Relaxed structures from a DFT study of Si(nPr)(OMe)3 adsorbed on bare RuO2(110)

They can include metastable forms and reference structures, such as a clean host or a free molecule. Learned potentials proposed many of the starting structures, and made any amorphous part.

A slab (C6H16O75Ru36Si, net moment 10.2 μB), relaxed in r2SCAN+rVV10 with the first 36 atoms held:
134
Lattice="11.253 0 0 -4.1649 10.4539 0 0 0 33" pbc="T T F"
O 0 0 5
O 8.683 1.742 5
O 6.114 3.484 5
O 3.544 5.227 5
O 0.975 6.969 5
O -1.594 8.711 5
O 2.367 0.725 6.229
Ru 4.341 0.871 6.229
Ru 9.967 0.871 6.229
O 6.316 1.017 6.229
O -0.202 2.467 6.229
Ru 1.772 2.613 6.229
Ru 7.398 2.613 6.229
O 3.747 2.759 6.229
O 8.481 4.21 6.229
Ru -0.797 4.356 6.229
Ru 4.829 4.356 6.229
O 1.177 4.501 6.229
O 5.911 5.952 6.229
Ru 2.26 6.098 6.229
Ru 7.886 6.098 6.229
O -1.392 6.244 6.229
O 3.342 7.694 6.229
Ru -0.31 7.84 6.229
Ru 5.316 7.84 6.229
O 7.29 7.986 6.229
O 0.773 9.436 6.229
Ru -2.879 9.582 6.229
Ru 2.747 9.582 6.229
O 4.721 9.728 6.229
O 0 0 7.457
O 8.683 1.742 7.457
O 6.114 3.484 7.457
O 3.544 5.227 7.457
O 0.975 6.969 7.457
O -1.594 8.711 7.457
O 4.342 0.868 8.099
O 1.77 2.613 8.101
O -0.802 4.357 8.108
O 7.888 6.094 8.108
O 5.317 7.837 8.101
O 2.745 9.582 8.099
Ru 3.057 1.741 9.319
Ru 0.479 3.489 9.33
Ru -2.083 5.227 9.345
Ru 6.608 6.963 9.331
Ru 4.03 8.71 9.32
Ru 1.461 10.452 9.326
O 1.973 0.146 9.375
O 6.708 1.595 9.379
Ru 8.682 1.739 9.415
O -0.597 1.887 9.379
O 4.138 3.337 9.373
Ru 6.112 3.483 9.415
O 8.087 3.629 9.387
O 1.569 5.08 9.375
Ru 3.543 5.225 9.414
O 5.518 5.371 9.38
O -1 6.823 9.384
Ru 0.976 6.967 9.415
O 2.95 7.114 9.377
O 7.683 8.564 9.374
Ru -1.597 8.712 9.414
O 0.379 8.856 9.384
O 5.113 10.306 9.373
Ru 7.087 10.452 9.411
O 4.341 0.871 10.566
O 1.772 2.615 10.552
O -0.786 4.353 10.588
O 7.878 6.106 10.591
O 5.318 7.839 10.554
O 2.747 9.582 10.566
O 8.679 1.721 11.341
O 6.095 3.475 11.342
O 3.539 5.221 11.343
O 0.986 6.965 11.341
O -1.603 8.72 11.34
O 7.084 10.445 11.339
Ru 4.34 0.869 12.417
Ru 1.771 2.608 12.399
Ru 5.313 7.837 12.401
Ru 2.745 9.579 12.417
O 8.484 4.211 12.524
Ru -0.807 4.352 12.468
Ru 7.892 6.087 12.473
O 2.376 0.742 12.616
O 6.302 0.996 12.629
O -0.187 2.472 12.577
Ru 7.399 2.615 12.636
O 3.729 2.738 12.627
O 1.17 4.474 12.612
O 5.914 5.968 12.591
O -1.397 6.231 12.56
O 3.354 7.708 12.62
Ru -0.312 7.838 12.627
O 7.269 7.969 12.608
O 0.782 9.452 12.612
O 4.707 9.703 12.626
Ru 9.971 0.864 12.653
Ru 4.823 4.357 12.662
Ru 2.261 6.088 12.665
Ru -2.89 9.581 12.66
O -0.001 0.001 13.796
O 8.697 1.744 13.768
O 6.112 3.497 13.771
O 3.546 5.227 13.801
O 0.977 6.963 13.766
O -1.607 8.716 13.765
O -0.974 4.411 14.635
O 8.042 5.959 14.641
H -0.355 2.487 15.092
H 0.936 3.742 15.069
H 6.041 6.255 15.054
H 7.081 7.721 15.178
C -0.09 3.509 15.357
C 7 6.653 15.382
H -0.915 7.59 15.548
Si -1.927 5.417 15.591
H 8.409 2.608 16.002
H 6.966 3.63 16.063
H 0.992 5.996 16.091
C -0.991 6.819 16.32
H -0.208 3.659 16.429
H 7.121 6.462 16.448
H 1.263 8.425 16.415
C 7.884 3.364 16.591
O 8.709 4.522 16.79
C 0.408 6.498 16.865
H -1.613 7.25 17.115
C 1.145 7.765 17.279
H 7.644 2.964 17.575
H 0.333 5.814 17.717
H 2.138 7.539 17.671
H 0.593 8.312 18.047

A slab (C6H16O75Ru36Si, net moment 10.3 μB), relaxed in r2SCAN+rVV10 with the first 36 atoms held:
134
Lattice="11.253 0 0 -4.1649 10.4539 0 0 0 33" pbc="T T F"
O 0 0 5
O 8.683 1.742 5
O 6.114 3.484 5
O 3.544 5.227 5
O 0.975 6.969 5
O -1.594 8.711 5
O 2.367 0.725 6.229
Ru 4.341 0.871 6.229
Ru 9.967 0.871 6.229
O 6.316 1.017 6.229
O -0.202 2.467 6.229
Ru 1.772 2.613 6.229
Ru 7.398 2.613 6.229
O 3.747 2.759 6.229
O 8.481 4.21 6.229
Ru -0.797 4.356 6.229
Ru 4.829 4.356 6.229
O 1.177 4.501 6.229
O 5.911 5.952 6.229
Ru 2.26 6.098 6.229
Ru 7.886 6.098 6.229
O -1.392 6.244 6.229
O 3.342 7.694 6.229
Ru -0.31 7.84 6.229
Ru 5.316 7.84 6.229
O 7.29 7.986 6.229
O 0.773 9.436 6.229
Ru -2.879 9.582 6.229
Ru 2.747 9.582 6.229
O 4.721 9.728 6.229
O 0 0 7.457
O 8.683 1.742 7.457
O 6.114 3.484 7.457
O 3.544 5.227 7.457
O 0.975 6.969 7.457
O -1.594 8.711 7.457
O 4.342 0.871 8.101
O 1.773 2.613 8.104
O -0.801 4.358 8.11
O 7.886 6.098 8.109
O 5.32 7.838 8.104
O 2.746 9.583 8.099
Ru 5.627 0 9.325
Ru 3.056 1.743 9.327
Ru 0.486 3.486 9.331
Ru 9.165 5.231 9.344
Ru 6.61 6.963 9.34
Ru 4.031 8.711 9.32
Ru 0 -0.001 9.41
O 1.974 0.147 9.376
O 6.708 1.596 9.378
Ru 8.683 1.742 9.412
O -0.595 1.888 9.378
O 4.138 3.339 9.376
Ru 6.112 3.484 9.413
O 8.086 3.631 9.383
O 1.57 5.081 9.378
Ru 3.545 5.227 9.411
O 5.52 5.372 9.379
O -1.001 6.825 9.383
Ru 0.975 6.97 9.413
O 2.949 7.115 9.375
O 7.685 8.564 9.379
Ru -1.595 8.713 9.413
O 0.38 8.858 9.378
O 5.114 10.308 9.375
O 4.342 0.871 10.567
O 1.781 2.607 10.573
O -0.8 4.357 10.564
O 7.881 6.101 10.61
O 5.315 7.841 10.556
O 2.747 9.583 10.567
O 8.677 1.731 11.338
O 6.102 3.479 11.338
O 3.55 5.232 11.336
O 0.983 6.98 11.338
O -1.594 8.725 11.338
O 7.086 10.447 11.336
Ru 4.341 0.872 12.418
Ru 1.77 2.616 12.432
Ru -0.795 4.355 12.428
Ru 5.313 7.843 12.402
Ru 2.745 9.584 12.418
O -0.191 2.476 12.539
O 1.174 4.489 12.538
Ru 7.889 6.096 12.506
O 2.382 0.742 12.622
Ru 9.973 0.871 12.646
O 6.303 1.002 12.626
Ru 7.399 2.62 12.635
O 3.737 2.74 12.622
O 8.489 4.22 12.557
O 5.913 5.975 12.591
Ru 2.262 6.094 12.646
O -1.399 6.234 12.557
O 3.354 7.714 12.625
Ru -0.316 7.838 12.636
O 7.271 7.977 12.59
O 0.782 9.455 12.626
O 4.708 9.711 12.624
Ru 4.826 4.361 12.653
Ru -2.885 9.584 12.653
O 0.001 0.006 13.782
O 8.702 1.757 13.766
O 6.116 3.503 13.764
O 3.539 5.224 13.783
O 0.968 6.947 13.767
O -1.611 8.704 13.764
H -1.382 3.627 14.435
H -0.338 5.166 14.43
O 7.936 6.065 14.712
H 0.836 2.132 14.803
H 1.863 3.637 14.785
C -0.901 4.426 15.03
H 5.904 6.346 15.036
H 6.914 7.844 15.03
C 6.848 6.801 15.34
C 1.224 2.977 15.387
H 8.1 2.566 15.917
Si 8.973 5.361 15.868
H -0.007 7.207 15.916
C 0.077 3.769 16.024
H 6.513 3.324 16.124
H -1.298 8.4 16.126
H 1.867 2.547 16.157
H 6.941 6.742 16.425
C 7.489 3.177 16.588
C -0.799 7.547 16.588
H -0.49 3.103 16.681
H 0.5 4.549 16.664
O 8.101 4.435 16.861
O -1.741 6.512 16.861
H 7.372 2.657 17.538
H -0.359 7.846 17.539

A slab (C6H16O75Ru36Si, net moment 9.4 μB), relaxed in r2SCAN+rVV10 with the first 36 atoms held:
134
Lattice="11.253 0 0 -4.1649 10.4539 0 0 0 33" pbc="T T F"
O 0 0 5
O 8.683 1.742 5
O 6.114 3.484 5
O 3.544 5.227 5
O 0.975 6.969 5
O -1.594 8.711 5
O 2.367 0.725 6.229
Ru 4.341 0.871 6.229
Ru 9.967 0.871 6.229
O 6.316 1.017 6.229
O -0.202 2.467 6.229
Ru 1.772 2.613 6.229
Ru 7.398 2.613 6.229
O 3.747 2.759 6.229
O 8.481 4.21 6.229
Ru -0.797 4.356 6.229
Ru 4.829 4.356 6.229
O 1.177 4.501 6.229
O 5.911 5.952 6.229
Ru 2.26 6.098 6.229
Ru 7.886 6.098 6.229
O -1.392 6.244 6.229
O 3.342 7.694 6.229
Ru -0.31 7.84 6.229
Ru 5.316 7.84 6.229
O 7.29 7.986 6.229
O 0.773 9.436 6.229
Ru -2.879 9.582 6.229
Ru 2.747 9.582 6.229
O 4.721 9.728 6.229
O 0 0 7.457
O 8.683 1.742 7.457
O 6.114 3.484 7.457
O 3.544 5.227 7.457
O 0.975 6.969 7.457
O -1.594 8.711 7.457
O 4.334 0.873 8.103
O 1.771 2.611 8.105
O -0.794 4.351 8.102
O 7.888 6.102 8.102
O 5.321 7.844 8.103
O 2.752 9.584 8.101
Ru 5.626 0.001 9.315
Ru 3.038 1.752 9.344
Ru 0.503 3.472 9.34
Ru -2.079 5.226 9.318
Ru 6.6 6.974 9.333
Ru 4.04 8.712 9.332
Ru 0 -0.001 9.432
O 1.974 0.146 9.39
O 6.707 1.599 9.375
Ru 8.683 1.745 9.411
O -0.594 1.887 9.388
O 4.134 3.341 9.376
Ru 6.111 3.488 9.406
O 8.086 3.633 9.374
O 1.572 5.077 9.374
Ru 3.545 5.23 9.409
O 5.519 5.378 9.37
O -0.995 6.822 9.378
Ru 0.98 6.967 9.41
O 2.954 7.118 9.37
O 7.686 8.565 9.388
Ru -1.593 8.711 9.412
O 0.383 8.855 9.376
O 5.114 10.31 9.387
O 4.345 0.867 10.552
O 1.765 2.609 10.615
O -0.797 4.35 10.559
O 7.891 6.1 10.562
O 5.32 7.844 10.582
O 2.747 9.585 10.556
O 8.665 1.763 11.347
O 6.104 3.501 11.327
O 3.548 5.244 11.332
O 0.993 6.959 11.336
O -1.572 8.693 11.348
O 7.084 10.45 11.354
Ru 4.331 0.875 12.399
Ru -0.79 4.35 12.404
Ru 7.899 6.098 12.413
Ru 2.742 9.594 12.409
Ru 5.318 7.846 12.455
O 2.379 0.706 12.552
Ru 9.929 0.899 12.592
O 6.286 1.01 12.608
O -0.216 2.472 12.605
Ru 1.776 2.603 12.58
O 3.746 2.746 12.554
O 8.495 4.232 12.626
Ru 4.827 4.365 12.642
O 1.158 4.492 12.606
O 5.941 5.97 12.592
O -1.387 6.216 12.617
O 3.352 7.729 12.615
O 7.298 7.974 12.591
O 0.79 9.457 12.616
Ru -2.845 9.557 12.593
O 4.707 9.734 12.574
Ru 7.366 2.635 12.672
Ru 2.263 6.097 12.663
Ru -0.278 7.823 12.677
O 8.605 1.76 13.753
O 6.09 3.505 13.798
O 3.561 5.241 13.783
O 1.003 6.968 13.808
O -1.547 8.67 13.756
O 7.074 10.431 13.91
H 5.418 7.422 14.424
O 1.86 2.556 14.481
H 3.401 1.194 14.775
H 4.502 8.882 15.017
H 3.778 2.909 15.147
C 2.992 2.147 15.181
H -0.614 2.643 15.173
C 5.229 8.112 15.294
Si 6.97 10.162 15.538
O 6.431 8.613 15.777
H 8.994 0.809 15.861
H 4.773 7.431 16.018
H 8.404 3.23 16.118
H 2.709 1.937 16.214
C -0.854 2.403 16.212
O -2.822 10.212 16.223
C 9.986 0.929 16.313
H -0.989 9.293 16.269
H -2.364 8.184 16.388
H -1.62 4.389 16.648
C 9.314 3.345 16.713
C -1.987 9.162 16.69
H 0.074 2.561 16.77
H 9.881 0.64 17.367
H 9.06 3.139 17.756
H -1.933 9.21 17.78

The free adsorbate (C6H16O3Si), relaxed in r2SCAN+rVV10:
26
C6H16O3Si
Si -0.54 -0.219 -0.566
C 2.471 2.147 1.241
C 1.719 0.907 0.772
C 0.437 1.249 0.004
H 3.382 1.885 1.783
H 2.754 2.775 0.392
H 1.848 2.751 1.904
H 2.377 0.306 0.137
H 1.47 0.281 1.633
H -0.208 1.873 0.634
H 0.681 1.859 -0.874
C -1.754 -2.2 0.757
O -0.96 -1.022 0.801
H -1.986 -2.492 1.781
H -1.217 -3.02 0.27
H -2.688 -2.03 0.215
C -2.827 1.104 -0.938
O -1.856 0.201 -1.437
H -2.453 2.132 -0.949
H -3.705 1.047 -1.58
H -3.126 0.853 0.086
C 1.276 -2.11 -1.19
O 0.265 -1.202 -1.588
H 1.281 -2.273 -0.108
H 1.103 -3.067 -1.687
H 2.257 -1.735 -1.491

A slab (C6H16O75Ru36Si, net moment 5.7 μB), relaxed in rev-vdW-DF2 with the first 36 atoms held:
134
Lattice="11.316 0 0 -4.1882 10.5124 0 0 0 33.1848" pbc="T T F"
O 0 0 5.028
O 8.732 1.752 5.028
O 6.148 3.503 5.028
O 3.564 5.256 5.028
O 0.981 7.008 5.028
O -1.603 8.76 5.028
O 2.38 0.729 6.264
Ru 4.365 0.876 6.264
Ru 10.023 0.876 6.264
O 6.351 1.023 6.264
O -0.203 2.481 6.264
Ru 1.782 2.628 6.264
Ru 7.439 2.628 6.264
O 3.768 2.775 6.264
O 8.528 4.234 6.264
Ru -0.802 4.38 6.264
Ru 4.856 4.38 6.264
O 1.184 4.526 6.264
O 5.944 5.985 6.264
Ru 2.273 6.132 6.264
Ru 7.93 6.132 6.264
O -1.4 6.279 6.264
O 3.361 7.737 6.264
Ru -0.312 7.884 6.264
Ru 5.346 7.884 6.264
O 7.331 8.031 6.264
O 0.777 9.489 6.264
Ru -2.895 9.636 6.264
Ru 2.762 9.636 6.264
O 4.747 9.783 6.264
O 0 0 7.499
O 8.732 1.752 7.499
O 6.148 3.503 7.499
O 3.564 5.256 7.499
O 0.981 7.008 7.499
O -1.603 8.76 7.499
O 4.366 0.873 8.156
O 1.78 2.628 8.158
O -0.806 4.381 8.165
O 7.933 6.128 8.165
O 5.346 7.881 8.159
O 2.76 9.635 8.156
O 1.98 0.139 9.427
O 6.751 1.611 9.429
Ru 3.075 1.751 9.367
O -0.605 1.89 9.43
O 4.167 3.363 9.425
Ru 0.482 3.507 9.376
O 8.128 3.642 9.436
O 1.583 5.116 9.426
Ru -2.094 5.256 9.388
O 5.544 5.393 9.431
O -1.001 6.868 9.432
Ru 6.645 7.002 9.377
O 2.96 7.146 9.428
O 7.731 8.619 9.425
Ru 4.053 8.76 9.368
O 0.376 8.897 9.433
O 5.147 10.371 9.425
Ru 1.469 10.511 9.373
Ru 8.731 1.75 9.456
Ru 6.146 3.502 9.457
Ru 3.563 5.255 9.456
Ru 0.981 7.007 9.456
Ru -1.605 8.76 9.455
Ru 7.127 10.511 9.455
O 4.366 0.875 10.599
O 1.781 2.629 10.588
O -0.793 4.378 10.622
O 7.923 6.139 10.624
O 5.348 7.883 10.589
O 2.761 9.635 10.599
O 8.726 1.737 11.389
O 6.135 3.495 11.39
O 3.559 5.25 11.391
O 0.986 7.003 11.389
O -1.609 8.762 11.387
O 7.125 10.503 11.389
Ru 4.362 0.872 12.475
Ru 1.776 2.622 12.461
Ru -0.815 4.377 12.521
Ru 7.935 6.117 12.524
Ru 5.344 7.877 12.462
Ru 2.76 9.63 12.476
O 2.39 0.749 12.621
O 6.334 0.995 12.633
O -0.191 2.492 12.6
O 3.744 2.748 12.632
O 8.533 4.236 12.555
O 1.168 4.495 12.629
O 5.952 6.002 12.61
O -1.411 6.262 12.589
O 3.377 7.753 12.625
O 7.31 8.004 12.628
O 0.788 9.508 12.621
O 4.731 9.751 12.63
Ru 10.023 0.868 12.689
Ru 7.439 2.625 12.68
Ru 4.849 4.378 12.697
Ru 2.273 6.121 12.698
Ru -0.315 7.882 12.672
Ru -2.905 9.632 12.695
O 11.314 0 13.815
O 8.735 1.751 13.799
O 6.147 3.504 13.796
O 3.564 5.255 13.825
O 0.98 7.01 13.787
O -1.605 8.764 13.795
O -0.984 4.434 14.704
O 8.072 5.98 14.709
H -0.324 2.505 15.137
H 0.949 3.797 15.149
H 6.057 6.29 15.105
H 7.114 7.76 15.243
C -0.083 3.536 15.423
C 7.025 6.683 15.444
H -0.992 7.642 15.636
Si -1.953 5.435 15.672
H 8.474 2.575 16.127
H 7.014 3.597 16.111
H 0.982 6.095 16.13
C -1.03 6.856 16.41
H -0.217 3.663 16.505
H 7.133 6.488 16.52
H 1.185 8.54 16.501
C 7.924 3.351 16.68
O 8.741 4.524 16.874
C 0.39 6.569 16.928
H -1.655 7.262 17.226
C 1.098 7.853 17.357
H 7.653 2.978 17.675
H 2.112 7.645 17.73
H 0.35 5.861 17.773
H 0.541 8.371 18.153

A slab (C6H16O75Ru36Si, net moment 7.9 μB), relaxed in vdW-DF2 with the first 36 atoms held:
134
Lattice="11.6063 0 0 -4.2956 10.7821 0 0 0 34.0362" pbc="T T F"
O 0 0 5.157
O 8.956 1.797 5.157
O 6.306 3.593 5.157
O 3.655 5.391 5.157
O 1.006 7.188 5.157
O -1.644 8.985 5.157
O 2.441 0.748 6.425
Ru 4.477 0.898 6.425
Ru 10.28 0.898 6.425
O 6.514 1.049 6.425
O -0.208 2.545 6.425
Ru 1.828 2.695 6.425
Ru 7.63 2.695 6.425
O 3.865 2.846 6.425
O 8.747 4.342 6.425
Ru -0.822 4.493 6.425
Ru 4.981 4.493 6.425
O 1.214 4.642 6.425
O 6.097 6.139 6.425
Ru 2.331 6.29 6.425
Ru 8.134 6.29 6.425
O -1.436 6.44 6.425
O 3.447 7.936 6.425
Ru -0.32 8.086 6.425
Ru 5.483 8.086 6.425
O 7.519 8.237 6.425
O 0.797 9.732 6.425
Ru -2.969 9.883 6.425
Ru 2.833 9.883 6.425
O 4.869 10.034 6.425
O 0 0 7.691
O 8.956 1.797 7.691
O 6.306 3.593 7.691
O 3.655 5.391 7.691
O 1.006 7.188 7.691
O -1.644 8.985 7.691
O 4.479 0.896 8.366
O 1.826 2.695 8.368
O -0.827 4.494 8.377
O 8.137 6.286 8.377
O 5.484 8.084 8.368
O 2.831 9.883 8.366
Ru 3.153 1.796 9.612
Ru 0.494 3.598 9.624
Ru -2.148 5.391 9.639
Ru 6.816 7.181 9.625
Ru 4.157 8.984 9.613
Ru 1.507 10.781 9.62
O 2.033 0.146 9.669
O 6.922 1.65 9.673
Ru 8.955 1.794 9.699
O -0.618 1.942 9.673
O 4.271 3.446 9.667
Ru 6.304 3.593 9.7
O 8.338 3.739 9.681
O 1.621 5.244 9.669
Ru 3.655 5.389 9.698
O 5.689 5.535 9.673
O -1.028 7.042 9.678
Ru 1.006 7.186 9.699
O 3.039 7.333 9.67
O 7.928 8.837 9.668
Ru -1.646 8.985 9.699
O 0.387 9.129 9.676
O 5.277 10.634 9.667
Ru -4.296 10.781 9.697
O 4.478 0.898 10.884
O 1.827 2.696 10.872
O -0.812 4.489 10.91
O 8.125 6.297 10.912
O 5.485 8.085 10.873
O 2.833 9.882 10.884
O 8.954 1.78 11.678
O 6.291 3.587 11.679
O 3.651 5.385 11.68
O 1.014 7.183 11.677
O -1.652 8.991 11.677
O 7.308 10.775 11.677
Ru 4.476 0.896 12.803
Ru 1.824 2.691 12.785
Ru 5.482 8.081 12.786
Ru 2.831 9.88 12.803
O 8.751 4.345 12.892
Ru -0.836 4.492 12.853
Ru 8.141 6.275 12.856
O -1.444 6.426 12.921
O 2.452 0.773 12.971
Ru 10.284 0.89 13.031
O 6.498 1.024 12.972
O -0.189 2.556 12.95
Ru 7.63 2.695 13.003
O 3.84 2.819 12.979
Ru 4.973 4.493 13.038
O 1.202 4.609 12.977
O 6.103 6.161 12.96
Ru 2.333 6.279 13.04
O 3.467 7.955 12.973
Ru -0.321 8.085 12.996
O 7.494 8.213 12.975
O 0.809 9.752 12.961
Ru -2.98 9.882 13.038
O 4.854 10.001 12.976
O 8.967 1.793 14.148
O 1.011 7.184 14.143
O -1.655 8.99 14.145
O -0.001 0 14.188
O 6.299 3.601 14.15
O 3.656 5.39 14.193
O -1.027 4.566 15.121
O 8.297 6.127 15.123
H -0.352 2.629 15.548
H 6.268 6.429 15.515
H 0.911 3.91 15.567
H 7.298 7.899 15.652
C -0.108 3.645 15.846
C 7.215 6.834 15.863
Si -2.018 5.562 16.093
H -1.062 7.784 16.079
H 7.225 3.703 16.53
H 0.937 6.262 16.547
H 8.674 2.679 16.554
C -1.09 6.998 16.84
H -0.242 3.764 16.919
H 7.322 6.648 16.93
H 1.137 8.708 16.943
C 8.122 3.448 17.097
O 8.958 4.638 17.296
C 0.351 6.72 17.347
H -1.701 7.39 17.663
C 1.06 8.016 17.787
H 7.852 3.089 18.088
H 2.07 7.808 18.147
H 0.324 6.013 18.184
H 0.509 8.517 18.588
